Relaxed point defects in Hf5ZrN5 (C2/m)

Each is one defect in a periodic cell, named by the atoms that it adds and removes. Nearby atoms may have rearranged, and its site needn't be the most stable one. Unless it was free, the lattice is the bulk crystal's, which may come from another functional.

One interstitial Ni atom (Hf30N30NiZr6), relaxed in r2SCAN with the lattice free:
67
Lattice="-3.0294 -6.8799 -6.0717 6.0588 0 12.1434 -10.161 0 0.0027" pbc="T T T"
Hf -3.031 -6.878 -6.07
N -7.055 -4.61 -4.02
Hf -2.019 -4.601 -4.023
Zr -9.134 -4.591 -3.029
N -4.058 -4.592 -3.026
Hf -11.174 -6.878 -2.043
N -6.138 -6.868 -2.046
Hf -6.107 -4.592 -2.032
N -1.052 -4.595 -2.034
N -6.124 -2.299 -1.992
Hf -1.027 -2.299 -2.027
N -3.011 -6.867 -1.003
N -8.111 -4.594 -0.99
Hf -3.005 -4.58 -1.021
Hf -8.102 -2.299 -0.999
N -3.025 -2.299 -0.995
Hf -5.082 -6.813 0.003
Hf -0.001 -4.6 0.002
Hf -5.082 -2.299 0.003
N -7.152 -6.867 1.008
Hf -7.158 -4.58 1.027
N -2.052 -4.594 0.996
N -7.138 -2.299 1.001
Hf -2.061 -2.299 1.004
Hf -7.158 -0.019 1.027
N -2.052 -0.005 0.996
Hf 1.011 -6.878 2.048
N -9.112 -4.595 2.04
Hf -4.057 -4.592 2.038
Hf -9.136 -2.299 2.033
N -4.04 -2.299 1.998
N -9.112 -0.003 2.04
Hf -4.057 -0.006 2.038
N -4.026 -6.868 2.052
N -6.105 -4.592 3.032
Zr -1.03 -4.591 3.035
Zr -6.11 -2.299 3.018
N -1.009 -2.299 3.008
N -6.105 -0.007 3.032
Zr -1.03 -0.007 3.035
Hf -8.145 -4.601 4.029
N -3.108 -4.61 4.025
N -8.14 -2.299 4.025
Hf -3.113 -2.299 3.965
Hf -5.069 -4.595 5.048
Hf 0.078 -2.299 5.027
Hf -5.069 -0.003 5.048
N 0.018 -4.612 5.069
N -5.11 -2.299 5.061
Hf -2.052 -4.665 6.075
Ni -2.052 -2.299 6.075
Hf 3.028 -2.299 6.073
N -4.123 -4.612 7.08
Hf 0.964 -4.595 7.101
Hf -4.182 -2.299 7.122
N 1.006 -2.299 7.089
Hf 0.964 -0.003 7.101
N 4.036 -2.299 8.124
Hf -0.992 -2.299 8.184
N -3.096 -2.299 9.141
Zr 2.005 -2.299 9.131
Zr -3.075 -0.007 9.114
N 2 -0.007 9.117
Hf -0.048 -0.006 10.111
N 5.007 -0.003 10.109
Hf 3.054 -0.019 11.122
N -2.052 -0.005 11.153
